Relaxed structures: Im-3m Ta(110) on P4/mmm FePd(100)

4 cells of Ta(110) on 3 of FePd(100), with [1-10] along [011]; the film is strained by +0.4% and −2.2% in the plane and +1.0% along its normal. The learned potential PET-MAD placed the film on the substrate, for up to three pairs of terminations. DFT then relaxed up to 6 Å on each side of the interface, with the rest of the substrate held and the rest of the film rigid, and the same atoms of each slab alone.

The interface (15 Fe, 15 Pd and 20 Ta atoms), relaxed in r2SCAN+rVV10:
50
Lattice="2.6999 3.7214 0 -5.3998 3.7214 0 0 0 38.4" pbc="T T F"
Pd -1.35 1.861 7.528
Pd 1.35 1.861 7.528
Pd -1.35 5.582 7.528
Fe 0 0 8.878
Fe -2.7 3.721 8.878
Fe 0 3.721 8.878
Pd -1.35 1.861 10.228
Pd 1.35 1.861 10.228
Pd -1.35 5.582 10.228
Fe 0 0 11.578
Fe -2.7 3.721 11.578
Fe 0 3.721 11.578
Pd -1.35 1.861 12.928
Pd 1.35 1.861 12.928
Pd -1.35 5.582 12.928
Fe 0 0 14.277
Fe -2.7 3.721 14.277
Fe 0 3.721 14.277
Pd -1.351 1.863 15.635
Pd -4.052 5.579 15.608
Pd -1.348 5.585 15.617
Fe -2.685 3.728 16.926
Fe -0.004 3.719 16.931
Fe 2.687 3.719 16.916
Pd 1.334 1.841 18.314
Pd -1.33 5.615 18.338
Pd -1.365 1.846 18.397
Fe -0.022 3.68 19.503
Fe -2.671 3.82 19.541
Fe -2.717 7.391 19.523
Ta -4.05 5.383 21.341
Ta -1.37 6.196 21.421
Ta 1.372 4.469 21.563
Ta -1.36 3.462 21.678
Ta 0.026 2.529 23.875
Ta -2.726 4.435 23.868
Ta -0.014 5.348 23.866
Ta -2.691 7.194 23.854
Ta -1.35 3.482 26.206
Ta 1.35 4.412 26.206
Ta -4.05 5.343 26.206
Ta -1.35 6.273 26.206
Ta 0.002 2.556 28.585
Ta -2.698 4.416 28.585
Ta 0.002 5.347 28.585
Ta -2.698 7.207 28.585
Ta -1.347 3.49 30.814
Ta 1.353 4.42 30.814
Ta -4.047 5.35 30.814
Ta -1.347 6.281 30.814

The strained slab of Im-3m Ta(110) alone (20 Ta atoms), relaxed in r2SCAN+rVV10:
20
Lattice="2.6999 3.7214 0 -5.3998 3.7214 0 0 0 22.4" pbc="T T F"
Ta -1.356 3.49 6.603
Ta 1.344 4.42 6.603
Ta -4.056 5.351 6.603
Ta -1.356 6.281 6.603
Ta -0.006 2.56 8.859
Ta -2.706 4.42 8.859
Ta -0.006 5.351 8.859
Ta -2.706 7.212 8.859
Ta -1.356 3.49 11.201
Ta 1.344 4.42 11.201
Ta -4.056 5.351 11.201
Ta -1.356 6.281 11.201
Ta -0.004 2.564 13.58
Ta -2.704 4.425 13.58
Ta -0.004 5.355 13.58
Ta -2.704 7.216 13.58
Ta -1.353 3.498 15.81
Ta 1.347 4.428 15.81
Ta -4.053 5.359 15.81
Ta -1.353 6.289 15.81

The interface (15 Fe, 15 Pd and 20 Ta atoms), relaxed in r2SCAN+rVV10:
50
Lattice="2.6999 3.7214 0 -5.3998 3.7214 0 0 0 38.4" pbc="T T F"
Fe 0 0 7.429
Fe -2.7 3.721 7.429
Fe 0 3.721 7.429
Pd -1.35 1.861 8.779
Pd 1.35 1.861 8.779
Pd -1.35 5.582 8.779
Fe 0 0 10.129
Fe -2.7 3.721 10.129
Fe 0 3.721 10.129
Pd -1.35 1.861 11.479
Pd 1.35 1.861 11.479
Pd -1.35 5.582 11.479
Fe 0 0 12.829
Fe -2.7 3.721 12.829
Fe 0 3.721 12.829
Pd -1.35 1.861 14.179
Pd 1.35 1.861 14.179
Pd -1.35 5.582 14.179
Fe -2.683 3.73 15.506
Fe 0.001 3.722 15.524
Fe 2.682 3.712 15.507
Pd -1.35 1.862 16.859
Pd -4.057 5.543 16.873
Pd -1.344 5.618 16.874
Fe -2.61 3.739 18.195
Fe 0.006 3.722 18.246
Fe 2.603 3.702 18.196
Pd -1.351 1.867 19.566
Pd -4.049 5.447 19.578
Pd -1.353 5.708 19.577
Ta -2.708 4.122 21.598
Ta -2.693 6.99 21.605
Ta 0.016 2.323 21.774
Ta -0.019 5.062 21.765
Ta -1.369 3.24 24.019
Ta 1.365 4.148 24.018
Ta -4.034 5.075 24.008
Ta -1.366 6.031 24.006
Ta -0.001 2.298 26.352
Ta -2.701 4.159 26.352
Ta -0.001 5.089 26.352
Ta -2.701 6.95 26.352
Ta -1.349 3.233 28.731
Ta 1.351 4.163 28.731
Ta -4.049 5.093 28.731
Ta -1.349 6.024 28.731
Ta 0.003 2.306 30.961
Ta -2.697 4.167 30.961
Ta 0.003 5.097 30.961
Ta -2.697 6.958 30.961

The slab of P4/mmm FePd(100) alone (15 Fe and 15 Pd atoms), relaxed in r2SCAN+rVV10:
30
Lattice="2.6999 3.7214 0 -5.3998 3.7214 0 0 0 25.6" pbc="T T F"
Fe 0 0 6.725
Fe -2.7 3.721 6.725
Fe 0 3.721 6.725
Pd -1.35 1.861 8.075
Pd 1.35 1.861 8.075
Pd -1.35 5.582 8.075
Fe 0 0 9.425
Fe -2.7 3.721 9.425
Fe 0 3.721 9.425
Pd -1.35 1.861 10.775
Pd 1.35 1.861 10.775
Pd -1.35 5.582 10.775
Fe 0 0 12.125
Fe -2.7 3.721 12.125
Fe 0 3.721 12.125
Pd -1.35 1.861 13.475
Pd 1.35 1.861 13.475
Pd -1.35 5.582 13.475
Fe 0 0 14.792
Fe -2.7 3.721 14.792
Fe 0 3.721 14.792
Pd -1.35 1.861 16.159
Pd 1.35 1.861 16.159
Pd -1.35 5.582 16.159
Fe 0 0 17.49
Fe -2.7 3.721 17.49
Fe 0 3.721 17.49
Pd -1.351 1.861 18.821
Pd 1.349 1.861 18.821
Pd -1.351 5.582 18.821
